Relaxed structures from a DFT study of interstitial N in a stack of amorphous SiO2 between TaN(001) electrodes with 4.0 more O per nm²

They can include metastable forms and reference structures, such as a clean host or a free molecule. Learned potentials proposed many of the starting structures, and made any amorphous part.

A periodic cell (N66O104Si47Ta65), relaxed in r2SCAN:
282
Lattice="11.2093 0 0 0 11.2093 0 0.1542 0.5646 28.8184" pbc="T T T"
N 11.204 0.696 0.042
Ta 10.715 2.859 0.029
Ta 9.847 7.267 0.045
N 0.849 7.564 0.047
N 6.843 11.118 0.016
N 8.561 2.337 0.102
N 1.661 3.218 0.058
N 5.976 4.153 0.108
N 3.318 5.909 0.105
N 7.669 6.791 0.122
Ta 7.133 8.918 0.124
Ta 2.2 1.006 0.191
N 10.228 5.019 0.167
Ta 9.068 0.204 0.254
N 8.132 4.669 1.648
Ta 5.103 8.54 2
N 6.35 2.026 2.141
N 3.966 3.83 2.093
N 1.068 5.266 2.071
Ta 2.548 10.244 2.054
Ta 10.981 0.58 2.238
Ta 4.113 1.639 2.158
N 10.727 2.835 2.206
Ta 1.785 3.224 2.229
N 5.483 6.336 2.179
N 9.885 7.255 2.194
N 2.976 8.066 2.196
Ta 9.482 9.473 2.164
N 0.469 9.67 2.249
Ta 6.793 10.928 2.213
N 1.908 1.091 2.342
Ta 6.171 4.24 2.334
Ta 10.12 4.996 2.336
Ta 3.194 5.881 2.252
Ta 0.922 7.452 2.268
N 7.352 8.792 2.262
N 4.661 10.712 2.296
N 8.806 0.441 2.359
Ta 8.481 2.644 2.357
Ta 7.725 6.633 2.352
Ta 3.595 3.642 4.249
N 5.029 8.354 4.246
N 4.362 1.546 4.336
Ta 10.571 2.975 4.334
Ta 1.196 5.537 4.272
Ta 9.805 7.057 4.296
N 2.495 10.254 4.303
N 11.175 0.865 4.383
Ta 6.486 2.209 4.395
N 5.584 4.129 4.383
N 3.45 5.879 4.436
Ta 5.721 6.243 4.399
N 0.677 7.701 4.442
N 9.357 9.185 4.365
N 6.841 11.197 4.367
N 8.579 2.287 4.491
N 1.442 3.36 4.492
Ta 2.883 8.031 4.543
Ta 7.148 8.969 4.48
Ta 0.272 9.87 4.492
Ta 4.689 10.542 4.524
Ta 9.074 0.162 4.561
Ta 2.15 1.254 4.556
Ta 8.147 4.657 4.57
N 10.289 5.038 4.748
N 7.747 6.84 4.661
Ta 4.039 1.695 6.514
Ta 6.104 4.207 6.495
Ta 5.246 8.653 6.48
Ta 2.451 10.068 6.541
Ta 6.711 10.974 6.548
N 8.801 0.414 6.647
Ta 11.003 0.576 6.565
N 6.311 1.975 6.566
Ta 8.446 2.594 6.641
N 3.869 3.859 6.562
N 1.2 5.406 6.645
Ta 3.215 5.956 6.601
Ta 0.937 7.601 6.605
Ta 9.4 9.457 6.576
N 1.938 0.989 6.666
N 10.671 2.836 6.742
Ta 1.695 3.205 6.703
N 5.517 6.371 6.661
N 9.908 7.22 6.687
N 3.15 8.066 6.702
N 7.373 8.845 6.73
N 4.534 10.754 6.692
N 8.248 4.652 6.846
N 0.337 9.667 6.756
Ta 7.711 6.686 6.933
Ta 10.372 5.036 6.987
N 11.102 0.697 8.748
N 4.216 1.63 8.666
N 5.922 4.162 8.702
N 3.388 5.899 8.746
N 5.133 8.535 8.661
N 2.436 10.187 8.684
N 6.765 11.062 8.705
Ta 8.954 0.227 8.764
Ta 2.083 1.179 8.811
N 8.473 2.432 8.763
Ta 9.883 7.038 8.832
N 0.783 7.606 8.837
Ta 2.848 8.049 8.819
N 9.419 9.277 8.756
Ta 4.684 10.644 8.827
Ta 3.701 3.747 8.854
Ta 5.634 6.361 8.945
Ta 10.812 2.952 9.039
N 1.658 3.311 9.014
Ta 7.249 8.782 8.964
Ta 0.285 9.828 9.009
Ta 6.347 1.982 9.103
Ta 1.196 5.421 9.105
Ta 7.963 4.646 9.166
N 10.162 4.933 9.258
N 7.776 6.768 9.257
O 8.773 11.361 10.621
O 2.166 0.928 10.714
O 3.965 3.646 10.727
O 3.179 8.315 10.659
O 4.415 10.805 10.713
O 5.234 6.701 10.825
O 7.07 9.051 10.838
N 6.153 2.093 10.871
O 0.186 9.719 10.896
O 10.923 2.462 10.955
O 7.676 4.276 11.026
O 1.485 5.598 11.049
Si 3.336 0.363 11.672
Si 4.263 7.685 11.697
O 9.53 8.087 11.742
Si 4.917 2.803 11.772
O 9.852 4.422 12.148
Si 8.526 0.321 12.194
Si 10.531 9.325 12.216
Si 10.189 2.828 12.333
O 4.034 1.601 12.431
Si 6.618 9.406 12.354
O 8.834 1.874 12.477
Si 8.288 4.664 12.518
O 5.106 8.829 12.511
Si 2.08 5.803 12.559
O 7.725 6.17 12.554
O 7.046 10.968 12.618
O 3.282 6.897 12.695
O 2.714 10.562 12.778
O 9.69 10.564 12.824
Si 8.571 7.456 12.948
O 5.317 3.848 12.956
O 2.784 4.5 13.208
O 7.537 8.586 13.419
O 0.206 8.711 13.423
O 0.907 6.204 13.601
O 10.675 2.782 13.897
Si 4.18 4.359 14.017
O 8.299 4.031 14.064
O 9.597 6.953 14.066
Si 11.168 7.311 14.245
Si 2.45 10.665 14.347
O 1.017 11.376 14.818
Si 9.459 3.189 14.931
O 4.771 5.622 14.872
O 3.883 3.205 15.103
O 3.68 11.396 15.129
O 2.097 9.329 15.284
O 8.775 1.863 15.586
O 6.224 2.173 15.747
O 11.233 7.39 15.857
Si 1.045 10.34 16.112
O 10.1 3.983 16.211
Si 4.875 2.839 16.315
Si 7.503 1.578 16.527
Si 4.955 5.707 16.5
O 8.675 8 16.733
O 10.858 9.761 16.677
O 7.22 11.203 16.75
O 6.144 6.781 16.84
Si 3.591 11.489 16.764
Si 10.291 8.218 16.896
O 5.334 4.215 17.055
O 3.474 5.975 17.137
O 4.071 1.769 17.224
O 2.051 11.086 17.194
O 4.658 10.461 17.402
O 1.122 4.492 17.55
Si 10.903 3.679 17.597
Si 7.304 7.663 17.595
O 11.036 2.036 17.782
Si 6.205 10.561 17.861
O 7.623 2.268 18.017
O 6.683 9.054 18.113
Si 2.377 5.361 18.173
O 10.643 7.745 18.379
O 10.076 4.196 18.91
O 1.804 6.671 18.932
O 7.743 6.867 18.927
Si 0.581 1.306 19.04
O 2.042 1.953 18.972
O 3.165 4.349 19.187
O 6.286 11.548 19.153
O 0.621 10.917 19.35
Si 7.242 1.629 19.468
Si 0.444 7.286 19.549
Si 2.819 2.96 19.94
O 8.614 1.1 20.158
O 11.117 1.829 20.411
O 4.082 2.054 20.351
Si 9.975 4.867 20.389
O 10.958 6.134 20.41
O 6.481 2.642 20.518
Si 7.949 6.798 20.52
O 0.727 8.557 20.479
O 8.448 5.285 20.761
Si 0.551 10.123 20.782
O 7.76 10.086 21.067
O 1.872 3.338 21.217
O 9.031 7.836 21.241
Si 8.871 11.242 21.345
O 6.712 7.529 21.369
O 10.331 10.546 21.441
Si 5.234 2.089 21.464
Si 0.38 2.811 21.577
O 10.474 3.959 21.623
O 1.777 10.404 21.832
Si 7.778 8.699 21.881
O 6.004 0.869 22.223
O 8.557 0.728 22.792
O 4.321 2.616 22.751
O 0.367 1.98 22.944
Si 7.103 1.035 23.421
O 7.761 9.186 23.416
Si 2.325 10.236 23.356
O 3.558 11.308 23.539
O 2.855 8.776 23.868
Si 3.763 1.668 23.982
O 7.12 2.513 24.111
O 1.036 10.487 24.291
Si 0.787 2.226 24.469
O 6.616 11.246 24.581
O 2.346 1.935 24.684
O 0.785 3.811 24.755
O 8.58 7.506 24.912
Si 8.418 9.107 24.899
O 5.76 4.573 25.047
O 3.968 6.606 24.973
O 5.139 9.027 25.013
O 9.717 10.062 25.005
Si 3.739 8.218 25.12
O 4.787 2.03 25.176
O 10.433 5.712 25.175
Si 6.088 2.995 25.281
O 11.044 1.251 25.373
Si 11.117 10.815 25.377
Si 5.982 10.235 25.658
Si 0.247 4.734 25.933
Si 4.828 5.588 25.914
Si 9.334 6.574 25.949
O 7.404 9.514 26.178
O 3.105 8.489 26.62
O 8.38 5.517 26.72
O 6.673 2.75 26.787
O 1.225 5.672 26.842
O 0.353 10.348 26.848
O 5.154 11.004 26.781
O 3.977 4.583 26.881
O 5.676 6.582 26.891
O 10.772 3.667 26.965
O 10.027 7.611 26.976
Ta 8.224 4.892 28.507
Ta 3.173 8.658 28.533
N 5.27 8.926 28.535
N 2.659 10.691 28.609
N 4.436 2.069 28.721
Ta 6.483 2.549 28.694
Ta 1.336 5.998 28.739
Ta 4.867 11.035 28.734
Ta 3.903 4.25 28.788
Ta 5.776 6.922 28.777
N 9.464 9.893 28.766
Ta 0.456 10.265 28.766

A periodic cell (N66O104Si47Ta65), relaxed in r2SCAN:
282
Lattice="11.2093 0 0 0 11.2093 0 0.1542 0.5646 28.8184" pbc="T T T"
Ta 10.732 2.954 0.034
N 1.658 3.26 0.049
N 0.803 7.588 0.024
N 9.403 9.336 0.038
N 11.154 0.74 0.065
Ta 2.199 1.103 0.13
N 8.578 2.38 0.068
N 5.938 4.183 0.083
N 10.23 5.052 0.131
N 3.327 5.945 0.112
N 7.669 6.803 0.105
Ta 9.824 7.188 0.059
Ta 7.138 8.954 0.136
Ta 9.047 0.236 0.241
N 8.119 4.678 1.597
Ta 4.133 1.69 2.005
Ta 5.181 8.595 2.037
Ta 2.503 10.192 1.991
N 6.356 2.017 2.053
N 3.978 3.885 2.15
N 1.05 5.323 2.094
Ta 10.989 0.621 2.243
N 10.735 2.878 2.226
N 5.475 6.362 2.159
N 9.851 7.294 2.204
N 2.987 8.079 2.168
Ta 9.431 9.528 2.188
N 4.622 10.745 2.215
Ta 6.75 10.927 2.155
N 8.775 0.491 2.273
N 1.932 1.119 2.266
Ta 8.485 2.669 2.313
Ta 1.81 3.3 2.276
Ta 6.144 4.233 2.331
Ta 10.101 5.032 2.313
Ta 3.198 5.933 2.254
Ta 7.707 6.635 2.329
Ta 0.883 7.505 2.263
N 7.388 8.807 2.316
N 0.401 9.709 2.265
N 4.366 1.554 4.18
N 4.87 8.549 4.231
Ta 6.414 2.147 4.304
Ta 3.704 3.615 4.299
Ta 1.254 5.572 4.29
Ta 9.767 7.06 4.284
N 2.479 10.221 4.271
N 6.849 11.091 4.306
Ta 9.091 0.207 4.358
N 11.224 0.927 4.377
Ta 10.51 2.972 4.362
Ta 8.097 4.608 4.42
N 3.459 5.813 4.43
Ta 5.554 6.489 4.41
N 0.62 7.737 4.445
N 9.294 9.239 4.436
Ta 2.211 1.237 4.519
N 8.496 2.344 4.51
N 1.513 3.386 4.531
N 5.843 4.28 4.525
Ta 7.069 8.853 4.511
Ta 0.244 9.906 4.55
Ta 4.645 10.678 4.531
N 10.325 5.065 4.633
N 7.686 6.775 4.639
Ta 2.818 7.977 4.552
N 8.82 0.404 6.479
Ta 11.046 0.592 6.53
Ta 4.12 1.569 6.478
Ta 5.188 8.603 6.486
Ta 2.329 10.318 6.536
Ta 6.624 11.121 6.51
N 6.299 2.021 6.552
N 3.764 3.787 6.594
N 7.995 4.773 6.558
Ta 3.227 6.021 6.588
Ta 0.903 7.508 6.606
Ta 9.424 9.447 6.642
N 1.907 1.252 6.698
Ta 8.421 2.615 6.729
N 10.636 2.797 6.662
Ta 5.998 4.076 6.704
N 1.077 5.442 6.665
N 5.427 6.373 6.655
N 9.822 7.189 6.667
N 2.999 8.236 6.685
N 7.322 9.027 6.676
Ta 1.567 3.405 6.85
N 0.325 9.611 6.778
N 4.475 10.658 6.768
Ta 10.105 4.942 6.868
Ta 7.571 6.878 6.873
N 3.999 1.564 8.615
Ta 8.962 11.291 8.619
N 10.997 0.715 8.723
N 5.81 4.397 8.709
N 3.322 5.976 8.749
N 5.05 8.641 8.664
N 2.409 10.258 8.69
N 6.773 10.994 8.654
N 8.513 2.425 8.776
Ta 7.958 4.618 8.754
Ta 9.685 7.167 8.77
N 0.726 7.575 8.808
Ta 2.775 8.148 8.809
Ta 1.923 1.133 8.899
Ta 10.81 3.008 8.907
Ta 3.667 3.741 8.858
Ta 7.165 8.791 8.901
N 9.351 9.249 8.851
Ta 4.808 10.856 8.89
Ta 5.554 6.475 8.979
Ta 0.3 9.795 8.963
N 1.648 3.241 9.146
N 10.279 5.105 9.097
Ta 1.254 5.359 9.152
N 7.674 6.676 9.203
Ta 7.756 2.202 10.612
O 8.604 0.288 10.66
O 3.919 3.615 10.739
O 3.112 8.354 10.673
O 2.083 0.882 10.791
N 6.011 1.943 10.843
O 7.061 9.032 10.839
O 4.391 10.819 10.752
O 10.766 2.425 10.937
O 5.17 6.736 10.862
O 0.243 9.675 10.883
O 1.522 5.558 11.078
O 7.763 4.013 11.271
Si 3.282 0.321 11.712
Si 4.83 2.736 11.748
Si 4.187 7.726 11.711
O 9.557 8.052 11.738
Si 10.633 9.227 12.183
O 9.965 4.417 12.299
Si 6.601 9.328 12.35
Si 8.575 11.366 12.284
Si 10.276 2.813 12.386
O 3.945 1.575 12.478
O 8.777 1.815 12.499
O 7.789 6.11 12.503
O 5.069 8.836 12.539
Si 2.098 5.774 12.595
Si 8.396 4.644 12.66
O 3.231 6.93 12.733
O 7.102 10.864 12.731
O 2.696 10.495 12.818
O 9.802 10.493 12.804
O 5.321 3.754 12.938
Si 8.595 7.421 12.928
O 2.829 4.487 13.234
O 7.514 8.489 13.411
O 0.267 8.614 13.415
O 0.897 6.101 13.635
O 10.677 2.619 13.945
Si 4.228 4.301 14.021
O 9.602 6.917 14.065
O 8.369 3.994 14.177
Si 11.182 7.238 14.261
Si 2.46 10.6 14.389
O 4.838 5.561 14.872
O 1.027 11.31 14.868
Si 9.51 3.109 15.017
O 3.912 3.161 15.12
O 3.694 11.335 15.159
O 2.114 9.266 15.331
O 8.807 1.791 15.646
O 6.254 2.125 15.759
O 11.236 7.331 15.869
O 10.169 3.931 16.25
Si 1.07 10.279 16.165
Si 4.902 2.793 16.33
Si 4.994 5.66 16.505
Si 7.511 1.527 16.57
O 10.885 9.696 16.728
O 8.695 7.958 16.764
O 7.234 11.154 16.789
Si 3.617 11.439 16.794
O 6.174 6.738 16.856
Si 10.312 8.154 16.929
O 5.367 4.169 17.067
O 3.508 5.937 17.132
O 4.103 1.721 17.241
O 2.08 11.035 17.233
O 4.679 10.411 17.437
O 1.168 4.459 17.585
Si 7.325 7.619 17.627
Si 10.954 3.648 17.654
O 11.058 2.005 17.82
Si 6.223 10.514 17.907
O 7.619 2.24 18.044
Si 2.429 5.331 18.193
O 6.699 9.006 18.151
O 10.674 7.647 18.396
O 10.119 4.179 18.95
O 2.068 1.928 18.983
O 1.853 6.634 18.962
O 7.766 6.819 18.953
Si 0.61 1.276 19.074
O 3.232 4.312 19.184
O 6.301 11.515 19.186
O 0.632 10.887 19.362
Si 7.248 1.605 19.501
Si 0.486 7.241 19.579
Si 2.852 2.937 19.947
O 8.635 1.089 20.169
O 11.157 1.798 20.448
O 4.094 2.012 20.376
Si 10.013 4.845 20.437
O 6.486 2.623 20.542
O 11.013 6.099 20.464
Si 7.977 6.775 20.548
O 0.749 8.535 20.48
O 8.488 5.268 20.8
Si 0.566 10.098 20.798
O 7.783 10.072 21.064
O 1.894 3.354 21.2
O 9.055 7.824 21.253
O 6.737 7.511 21.386
Si 8.891 11.228 21.357
Si 5.239 2.072 21.496
O 10.346 10.523 21.454
Si 0.425 2.793 21.601
O 10.498 3.92 21.663
O 1.795 10.392 21.834
Si 7.798 8.691 21.891
O 6.011 0.853 22.246
O 8.573 0.728 22.794
O 4.321 2.618 22.768
O 0.467 1.964 22.963
Si 7.122 1.043 23.431
O 7.771 9.202 23.416
Si 2.32 10.254 23.37
O 3.544 11.335 23.555
O 2.84 8.797 23.883
Si 3.773 1.683 24.021
O 7.129 2.537 24.082
O 1.018 10.521 24.278
Si 0.821 2.245 24.501
O 6.654 11.258 24.599
O 0.801 3.838 24.74
O 2.377 1.96 24.769
O 8.615 7.518 24.878
Si 8.435 9.115 24.899
O 5.755 4.606 25.028
O 3.947 6.629 24.98
O 5.136 9.031 24.995
O 9.717 10.092 25.015
Si 3.721 8.241 25.14
O 4.828 2.041 25.184
O 10.462 5.744 25.179
Si 6.113 3.033 25.268
O 11.045 1.285 25.38
Si 11.118 10.847 25.385
Si 5.997 10.223 25.64
Si 0.276 4.762 25.929
Si 4.814 5.607 25.909
Si 9.346 6.593 25.942
O 7.408 9.496 26.174
O 3.088 8.533 26.628
O 8.379 5.535 26.691
O 6.734 2.805 26.752
O 1.252 5.705 26.836
O 0.363 10.389 26.848
O 5.156 10.989 26.751
O 3.976 4.603 26.87
O 5.667 6.624 26.876
O 10.808 3.692 26.958
O 10.002 7.648 26.976
Ta 8.137 4.902 28.469
N 2.694 10.831 28.467
N 4.417 2.092 28.561
Ta 3.037 8.713 28.56
N 5.187 8.974 28.624
Ta 6.458 2.55 28.661
Ta 1.382 6.006 28.734
Ta 5.77 6.987 28.746
Ta 4.803 11.097 28.668
Ta 3.921 4.276 28.799
Ta 0.605 10.335 28.763
N 6.99 11.696 28.777

A periodic cell (N65O104Si47Ta65), relaxed in r2SCAN:
281
Lattice="11.2093 0 0 0 11.2093 0 0.1542 0.5646 28.8184" pbc="T T T"
Ta 10.702 2.869 0.042
N 0.838 7.584 0.044
N 6.841 11.121 0.02
N 11.186 0.709 0.059
N 8.544 2.35 0.103
N 1.651 3.24 0.089
N 5.96 4.16 0.099
N 3.296 5.927 0.106
N 7.646 6.796 0.133
Ta 9.847 7.29 0.05
Ta 7.136 8.916 0.125
Ta 2.174 1.028 0.212
N 10.212 5.035 0.167
Ta 9.054 0.214 0.254
N 8.104 4.689 1.669
Ta 5.096 8.565 2.017
N 6.351 2.007 2.129
N 3.953 3.88 2.116
N 1.06 5.279 2.106
Ta 9.479 9.477 2.15
Ta 2.545 10.255 2.083
Ta 4.105 1.674 2.167
N 10.734 2.852 2.212
N 5.445 6.355 2.155
N 9.837 7.256 2.213
N 2.953 8.087 2.203
Ta 6.749 10.913 2.216
N 8.775 0.442 2.346
Ta 10.967 0.597 2.253
Ta 8.482 2.636 2.338
Ta 1.816 3.235 2.256
Ta 6.119 4.224 2.322
Ta 10.108 5.009 2.332
Ta 3.174 5.922 2.258
Ta 0.875 7.485 2.287
N 7.349 8.808 2.268
N 0.465 9.705 2.29
N 4.631 10.745 2.299
N 1.917 1.101 2.369
Ta 7.677 6.653 2.353
Ta 6.394 2.192 4.319
Ta 10.51 2.97 4.325
Ta 3.686 3.657 4.302
Ta 1.22 5.586 4.287
Ta 5.631 6.312 4.323
Ta 9.731 7.028 4.325
N 4.939 8.369 4.25
N 11.156 0.905 4.386
N 4.329 1.508 4.351
N 1.469 3.418 4.441
N 9.312 9.192 4.367
N 2.504 10.246 4.353
N 6.832 11.214 4.374
Ta 9.046 0.172 4.537
Ta 8.073 4.629 4.481
N 3.449 5.856 4.454
N 0.585 7.726 4.46
Ta 7.092 8.953 4.481
Ta 0.231 9.898 4.545
Ta 4.723 10.52 4.527
Ta 2.12 1.288 4.598
N 8.498 2.367 4.554
N 5.834 4.227 4.599
Ta 2.808 7.993 4.564
N 10.287 5.027 4.716
N 7.662 6.806 4.686
N 6.275 1.898 6.533
Ta 5.208 8.593 6.485
N 8.944 0.444 6.643
Ta 11.13 0.648 6.568
Ta 4.063 1.695 6.552
Ta 1.666 3.198 6.605
N 3.767 3.853 6.591
Ta 3.179 5.999 6.636
Ta 0.879 7.608 6.611
Ta 9.276 9.448 6.581
Ta 2.325 10.096 6.559
Ta 6.811 10.979 6.583
N 8.154 4.633 6.662
N 1.157 5.413 6.682
N 5.472 6.352 6.702
N 9.847 7.196 6.703
N 3.079 8.12 6.739
N 7.298 8.771 6.731
N 4.546 10.712 6.663
N 2.02 1.028 6.777
Ta 8.334 2.565 6.762
N 10.647 2.836 6.756
Ta 5.982 4.109 6.841
N 0.2 9.674 6.793
Ta 10.321 5.008 6.995
Ta 7.678 6.653 6.967
N 4.13 1.622 8.678
N 5.07 8.535 8.683
N 2.438 10.231 8.719
Ta 8.829 0.199 8.804
N 11.063 0.693 8.75
Ta 6.239 2.242 8.845
N 1.632 3.281 8.833
N 3.307 5.928 8.767
Ta 9.752 7.066 8.849
N 0.724 7.569 8.831
N 9.358 9.287 8.762
Ta 4.744 10.603 8.794
N 6.74 11.132 8.764
Ta 1.973 1.14 8.944
N 8.518 2.423 8.894
Ta 2.768 8.112 8.868
Ta 3.782 3.8 8.957
Ta 5.549 6.431 9.016
Ta 7.206 8.859 8.989
Ta 0.323 9.79 8.988
Ta 10.684 2.985 9.056
N 5.816 4.358 9.053
Ta 1.098 5.392 9.108
Ta 7.955 4.563 9.199
N 10.102 5 9.301
N 7.661 6.767 9.273
O 3.127 8.376 10.696
O 4.474 10.756 10.678
O 8.811 11.306 10.666
O 2.247 0.951 10.791
O 3.804 3.568 10.784
O 5.157 6.756 10.893
O 7.024 9.065 10.861
O 0.172 9.69 10.881
O 10.955 2.487 10.957
O 7.681 4.167 11.072
O 1.454 5.57 11.054
Si 5.137 2.769 11.495
Si 3.486 0.361 11.679
O 9.507 8.051 11.717
Si 4.191 7.746 11.758
Si 8.581 0.271 12.239
O 9.851 4.411 12.178
Si 10.544 9.262 12.201
O 4.343 1.551 12.317
Si 10.216 2.825 12.345
Si 6.602 9.407 12.388
O 8.881 1.832 12.491
Si 8.277 4.619 12.541
O 7.711 6.127 12.546
Si 2.074 5.777 12.561
O 5.077 8.865 12.57
O 7.077 10.961 12.647
O 5.449 3.842 12.748
O 3.179 6.971 12.731
O 2.808 10.589 12.774
Si 8.556 7.417 12.933
O 9.722 10.491 12.867
O 2.891 4.509 13.13
O 7.527 8.55 13.414
O 0.245 8.608 13.367
O 0.892 6.082 13.633
O 10.706 2.77 13.906
Si 4.327 4.308 13.85
O 9.59 6.919 14.046
O 8.305 3.987 14.086
Si 11.171 7.235 14.225
Si 2.498 10.655 14.334
O 4.88 5.572 14.752
O 1.056 11.359 14.788
O 4.041 3.139 14.928
Si 9.488 3.168 14.942
O 3.724 11.383 15.117
O 2.133 9.315 15.258
O 8.841 1.83 15.609
O 6.288 2.085 15.745
O 11.234 7.364 15.833
Si 1.079 10.325 16.085
Si 4.936 2.809 16.218
O 10.121 3.984 16.208
Si 5.007 5.677 16.387
Si 7.568 1.538 16.548
O 8.688 8.012 16.716
O 10.894 9.744 16.651
Si 3.617 11.507 16.747
O 6.176 6.764 16.772
O 7.304 11.163 16.792
O 5.388 4.191 16.949
Si 10.308 8.207 16.872
O 3.516 5.936 17.024
O 4.063 1.811 17.15
O 2.08 11.08 17.168
O 4.695 10.506 17.404
O 1.17 4.477 17.496
Si 10.946 3.679 17.579
Si 7.312 7.649 17.561
O 11.067 2.037 17.771
Si 6.241 10.55 17.874
O 7.661 2.258 18.026
Si 2.429 5.355 18.093
O 6.663 9.022 18.101
O 10.664 7.724 18.351
O 1.849 6.671 18.845
O 2.08 1.957 18.948
O 10.142 4.208 18.898
O 7.754 6.85 18.892
Si 0.617 1.313 19.029
O 3.217 4.357 19.125
O 6.323 11.539 19.166
O 0.651 10.925 19.336
Si 7.274 1.626 19.477
Si 0.5 7.282 19.498
Si 2.861 2.98 19.897
O 8.648 1.106 20.169
O 4.114 2.071 20.334
O 11.163 1.837 20.405
Si 10.037 4.884 20.374
O 11.035 6.141 20.392
O 0.786 8.562 20.418
O 6.51 2.641 20.525
Si 7.983 6.801 20.483
O 8.508 5.298 20.734
Si 0.577 10.117 20.759
O 7.78 10.088 21.062
O 1.912 3.375 21.169
O 9.061 7.847 21.198
O 6.747 7.519 21.346
Si 8.897 11.237 21.347
O 10.355 10.532 21.423
Si 5.253 2.092 21.462
Si 0.433 2.831 21.557
O 10.522 3.974 21.613
O 1.786 10.391 21.831
Si 7.807 8.693 21.862
O 6.02 0.873 22.227
O 4.326 2.61 22.744
O 8.576 0.717 22.798
O 0.437 2.005 22.927
Si 7.12 1.03 23.424
O 7.784 9.172 23.401
Si 2.325 10.234 23.357
O 3.555 11.308 23.537
O 2.855 8.775 23.869
Si 3.771 1.665 23.981
O 7.138 2.508 24.12
O 1.038 10.485 24.296
Si 0.809 2.24 24.467
O 6.63 11.236 24.581
O 2.365 1.945 24.705
O 0.798 3.822 24.769
O 8.582 7.501 24.912
Si 8.422 9.102 24.893
O 3.96 6.606 24.977
O 5.138 9.029 25.014
O 9.719 10.064 25.006
O 5.754 4.567 25.053
Si 3.738 8.22 25.121
O 4.805 2.016 25.168
O 10.43 5.711 25.196
O 11.046 1.263 25.346
Si 6.096 2.99 25.282
Si 11.116 10.826 25.375
Si 5.986 10.234 25.662
Si 4.82 5.585 25.914
Si 0.252 4.739 25.951
Si 9.327 6.575 25.961
O 7.406 9.505 26.175
O 3.104 8.503 26.622
O 8.369 5.524 26.735
O 6.668 2.746 26.794
O 5.157 10.999 26.789
O 3.965 4.585 26.885
O 1.221 5.681 26.865
O 5.663 6.586 26.888
O 0.345 10.379 26.856
O 10.779 3.664 26.976
O 10.01 7.623 26.983
Ta 8.22 4.909 28.527
Ta 3.153 8.671 28.531
N 5.259 8.933 28.56
N 4.411 2.075 28.729
Ta 6.461 2.562 28.699
N 9.432 9.909 28.742
N 2.638 10.701 28.654
Ta 4.862 11.048 28.746
Ta 3.91 4.26 28.792
Ta 1.321 6.011 28.768
Ta 5.746 6.918 28.774
Ta 0.417 10.26 28.777
